Relaxed point defects in K29Li3Si32 (R-3)

Each is one defect in a periodic cell, named by the atoms that it adds and removes. Nearby atoms may have rearranged, and its site needn't be the most stable one. Unless it was free, the lattice is the bulk crystal's, which may come from another functional.

Si in place of one Li atom (K29Li2Si33, charge -1), relaxed in r2SCAN+rVV10:
64
Lattice="-8.7668 5.0615 7.3472 -8.7668 -5.0615 -7.3472 0 -10.123 7.3472" pbc="T T T"
Si -7.617 -4.183 -4.714
Si -8.609 -6.401 -4.627
Si -10.048 -4.419 -4.563
Si -8.648 -4.958 -2.717
Si -11.95 -1.238 -0.611
Si -10.878 -8.975 -0.479
K -7.963 -7.261 -0.476
Si -4.187 -4.873 -0.482
K -11.034 -4.496 -0.533
K -7.04 -3.061 -0.458
Si -9.625 -1.036 -0.251
K -7.618 -11.534 -0.144
K -15.03 -2.744 -0.058
K -3.661 -0.661 -0.053
Li -13.101 -7.543 0.041
Li -4.355 -7.546 0.043
Si -10.769 -7.421 1.41
Si -5.564 -5.554 1.401
Si -11.14 -0.052 1.427
Si -9.682 -9.532 1.508
Si -4.246 -3.571 1.516
Si -12.059 -9.48 1.59
Si -3.132 -5.673 1.57
Si -12.265 -2.166 1.574
Si -9.879 -2.165 1.809
K -6.727 -8.472 2.727
K -12.828 -5.097 2.8
K -6.675 -1.565 2.798
K -8.518 1.461 3.078
K -3.18 -8.668 3.287
K -14.691 -8.223 3.295
K -17.383 -4.948 3.539
K -4.459 -12.486 3.61
K -8.749 -5.038 3.913
K -8.946 -11.639 3.989
K -2.765 -1.967 4.115
K -14.369 -1.354 4.104
K -4.591 -5.025 4.624
K -10.828 -8.768 4.713
K -10.825 -1.47 4.763
Si -6.351 -10.079 5.573
Si -14.286 -4.329 5.787
Si -5.381 -0.565 5.809
Si -7.584 -8.063 5.889
Si -5.157 -8.026 5.876
Si -13.185 -6.446 5.851
Si -7.761 -0.512 5.898
Si -11.877 -4.462 6.046
Si -6.667 -2.62 6.062
K -0.197 -10.118 7.312
K -9.934 1.596 7.296
K -14.174 -9.218 7.377
K -2.406 -7.237 7.442
Si -6.391 -9.015 7.724
K -10.357 -7.003 7.762
K -6.337 -5.614 7.835
Si -13.328 -5.176 7.87
K -9.458 -2.764 7.946
Si -6.544 -1.017 7.901
Si -8.763 -5.195 9.997
K -4.511 -7.591 10.998
Si -9.984 -5.961 11.888
Si -8.912 -3.751 11.886
Si -7.552 -5.788 11.967

One K vacancy (K57Li6Si64, charge -1), relaxed in r2SCAN+rVV10:
127
Lattice="-8.7668 -15.1846 0 -17.5336 0 0 0 -10.123 -14.6944" pbc="T T T"
K -7.556 -21.97 -14.657
K -15.249 -12.846 -14.656
K -3.495 -10.739 -14.659
Si -15.162 -24.149 -14.204
K -19.18 -22.058 -14.197
K -15.143 -20.764 -14.195
Si -22.101 -20.348 -14.204
K -18.281 -17.918 -14.198
Si -15.341 -16.243 -14.205
Si -10.85 -17.624 -13.311
Si -5.61 -15.767 -13.311
Si -9.839 -12.16 -13.312
Si -9.73 -19.735 -13.221
Si -4.34 -13.742 -13.224
Si -12.228 -12.074 -13.222
Si -12.108 -19.706 -13.101
Si -20.712 -15.816 -13.103
Si -11.015 -10.03 -13.102
Si -17.397 -11.505 -12.263
Si -1.265 -9.546 -12.264
Si -16.402 -9.311 -12.258
Si -17.535 -20.247 -12.012
K -6.766 -18.751 -11.962
K -12.857 -15.133 -11.964
K -6.677 -11.669 -11.963
K -20.706 -18.814 -11.443
K -14.707 -18.214 -11.442
K -8.42 -8.526 -11.443
K -21.967 -22.809 -11.115
K -13.097 -22.803 -11.114
K -17.538 -15.124 -11.12
K -8.767 -15.184 -11.019
K -9.107 -21.936 -10.685
K -2.749 -12.101 -10.685
K -14.447 -11.514 -10.684
Si -17.535 -10.123 -10.293
Si -18.681 -21.074 -10.091
Si -16.244 -20.827 -10.091
Si -17.676 -18.839 -10.092
K -10.821 -18.727 -10.09
K -22.205 -15.19 -10.09
K -10.809 -11.635 -10.091
Si -24.096 -20.312 -8.949
Si -14.31 -14.529 -8.949
Si -5.43 -10.712 -8.948
Si -22.859 -18.274 -8.836
Si -13.165 -16.62 -8.835
Si -7.814 -10.659 -8.836
Si -7.707 -18.172 -8.722
Si -11.885 -14.609 -8.722
Si -6.711 -12.772 -8.722
K -16.79 -12.39 -7.92
K -19.87 -9.635 -7.919
K -15.943 -8.345 -7.92
Si -19.715 -14.099 -7.841
Si -12.999 -10.023 -7.842
Si -2.354 -6.247 -7.843
K -16.31 -16.717 -7.378
K -6.325 -7.886 -7.374
K -12.433 -5.763 -7.375
K -17.534 -20.246 -7.349
K -13.867 -19.543 -7.322
K -19.977 -17.42 -7.323
Li -13.152 -12.654 -7.349
Li -4.385 -12.653 -7.348
K -9.992 -8.588 -7.323
Li 0.001 -5.062 -7.35
Si -23.945 -19.062 -6.856
Si -13.303 -15.286 -6.856
Si -6.59 -11.207 -6.856
K -10.359 -16.964 -6.778
K -6.431 -15.673 -6.779
K -9.513 -12.919 -6.78
Si -19.591 -12.534 -5.975
Si -14.417 -10.699 -5.975
Si -18.593 -7.137 -5.977
Si -18.49 -14.648 -5.862
Si -13.136 -8.688 -5.863
Si -3.441 -7.034 -5.864
Si -2.203 -4.996 -5.75
Si -20.873 -14.593 -5.748
Si -11.992 -10.78 -5.749
K -15.493 -13.673 -4.608
K -4.097 -10.116 -4.608
K -15.478 -6.581 -4.609
Si -8.626 -6.469 -4.607
Si -10.056 -4.479 -4.608
Si -7.619 -4.235 -4.607
Si -8.766 -15.185 -4.407
K -11.856 -13.796 -4.015
K -23.557 -13.205 -4.012
K -17.189 -3.373 -4.017
K -17.534 -10.123 -3.678
K -8.768 -10.181 -3.584
K -13.201 -2.5 -3.581
K -4.332 -2.503 -3.581
K -17.878 -16.781 -3.256
K -11.596 -7.092 -3.256
K -5.595 -6.495 -3.256
K -19.624 -13.638 -2.734
K -13.445 -10.174 -2.734
K -19.535 -6.557 -2.737
Si -8.767 -5.061 -2.687
Si -9.9 -16.002 -2.446
Si -25.037 -15.763 -2.437
Si -8.908 -13.807 -2.434
Si -15.285 -15.278 -1.596
Si -5.59 -9.492 -1.596
Si -14.195 -5.6 -1.597
Si -14.073 -13.233 -1.477
Si -21.961 -11.566 -1.475
Si -16.572 -5.573 -1.478
Si -16.462 -13.148 -1.386
Si -20.692 -9.541 -1.387
Si -15.451 -7.683 -1.387
Si -10.962 -9.064 -0.493
K -8.021 -7.39 -0.501
Si -4.201 -4.96 -0.495
K -11.158 -4.543 -0.502
K -7.122 -3.25 -0.501
Si -11.137 -1.158 -0.494
K -22.805 -14.569 -0.041
K -11.054 -12.461 -0.041
Li -13.151 -7.592 -0.002
Li -4.384 -7.593 -0.002
K -18.747 -3.338 -0.044
Li -8.767 0 -0.001
